Relaxed structures: V(110) on YAlO3(001) (orthorhombic perovskite structure)

The metal film is strained to fit the substrate, and the learned potential PET-MAD placed it. DFT then relaxed the substrate's upper half and the film's two nearest planes, with the rest of the film rigid.

The interface (8 Al, 24 O, 24 V and 8 Y atoms), relaxed in r2SCAN+rVV10:
64
Lattice="5.3105 0 0 0 7.3621 0 0 0 28.5436" pbc="T T F"
O 4.372 0.128 5.5
O 4.373 3.552 5.5
O 2.663 5.521 6.019
Y 0.112 1.84 6.329
Y 5.104 5.521 6.278
O 2.458 1.84 6.543
Al 2.821 3.731 6.464
Al 2.821 7.311 6.464
O 1.14 3.955 7.418
O 1.14 7.088 7.418
O 3.744 3.965 8.01
O 3.743 7.078 8.011
O 5.176 1.84 8.546
Y 2.369 5.521 8.914
Y 2.899 1.84 9.026
Al 0.015 3.682 8.976
Al 0.015 7.361 8.976
O 0.138 5.521 9.398
O 1.557 0.323 10.051
O 1.557 3.358 10.051
O 4.23 0.321 10.521
O 4.231 3.364 10.525
O 2.789 5.525 11.143
Y 0.285 1.841 11.485
Al 2.674 0.003 11.576
Al 2.676 3.687 11.582
Y 5.057 5.532 11.614
O 2.55 1.846 11.978
O 1.127 4.036 12.666
O 1.119 7.029 12.653
O 3.784 4.01 13.117
O 3.791 7.06 13.113
O 5.237 1.863 13.685
Al 0.025 3.67 14.13
Y 2.429 5.545 14.131
Al 0.047 0.046 14.162
Y 2.953 1.815 14.21
O 0.123 5.517 14.756
O 1.582 0.3 15.214
O 1.643 3.409 15.293
V 1.219 1.808 16.682
V 0.337 4.238 16.703
V 4.758 6.567 16.704
V 2.994 4.129 16.776
V 2.338 6.731 16.857
V 4.141 1.689 16.986
V 2.199 3.032 18.75
V 3.104 0.547 18.798
V 0.447 0.554 18.772
V 4.881 3.055 18.817
V 1.311 5.462 18.754
V 3.976 5.477 18.756
V 1.347 1.821 20.818
V 4.002 1.821 20.818
V 0.462 4.275 20.818
V 3.117 4.275 20.818
V 2.232 6.729 20.818
V 4.887 6.729 20.818
V 0.462 0.594 22.922
V 3.117 0.594 22.922
V 2.232 3.048 22.922
V 4.887 3.048 22.922
V 1.347 5.502 22.922
V 4.002 5.502 22.922

The substrate's slab alone (8 Al, 24 O and 8 Y atoms), relaxed in r2SCAN+rVV10:
40
Lattice="5.3105 0 0 0 7.3621 0 0 0 28.5436" pbc="T T F"
O 4.372 0.128 5.5
O 4.373 3.552 5.5
O 2.663 5.521 6.019
Y 0.112 1.84 6.329
Y 5.104 5.521 6.278
O 2.458 1.84 6.543
Al 2.821 3.731 6.464
Al 2.821 7.311 6.464
O 1.14 3.955 7.418
O 1.14 7.088 7.418
O 3.744 3.965 8.01
O 3.743 7.078 8.011
O 5.176 1.84 8.546
Y 2.369 5.521 8.914
Y 2.899 1.84 9.026
Al 0.015 3.682 8.976
Al 0.015 7.361 8.976
O 0.138 5.521 9.398
O 1.557 0.323 10.051
O 1.557 3.358 10.051
O 4.215 0.342 10.522
O 4.215 3.339 10.522
O 2.8 5.522 11.151
Y 0.246 1.84 11.54
Al 2.671 0.001 11.582
Al 2.671 3.68 11.582
Y 5.026 5.522 11.642
O 2.513 1.841 12.019
O 1.092 3.972 12.549
O 1.092 7.072 12.548
O 3.798 3.957 13.14
O 3.798 7.087 13.14
O 5.115 1.841 14.016
Al 0.168 3.734 14.095
Al 0.168 7.309 14.095
Y 2.77 1.84 14.232
Y 2.453 5.522 14.279
O 0.006 5.522 14.544
O 1.72 0.127 15.058
O 1.72 3.554 15.058

The strained film alone (24 V atoms), relaxed in r2SCAN+rVV10:
24
Lattice="5.3105 0 0 0 7.3621 0 0 0 28.5436" pbc="T T F"
V 1.114 0.747 17.454
V 3.77 0.747 17.454
V 0.229 3.201 17.454
V 2.884 3.201 17.454
V 1.999 5.655 17.454
V 4.655 5.655 17.454
V 2 1.975 19.36
V 4.655 1.975 19.36
V 1.115 4.429 19.36
V 3.77 4.429 19.36
V 0.23 6.883 19.36
V 2.885 6.883 19.36
V 1.117 0.749 21.39
V 3.772 0.749 21.39
V 0.232 3.203 21.39
V 2.887 3.203 21.39
V 2.002 5.657 21.39
V 4.657 5.657 21.39
V 2.002 1.976 23.494
V 4.657 1.976 23.494
V 1.117 4.43 23.494
V 3.772 4.43 23.494
V 0.232 6.884 23.494
V 2.887 6.884 23.494
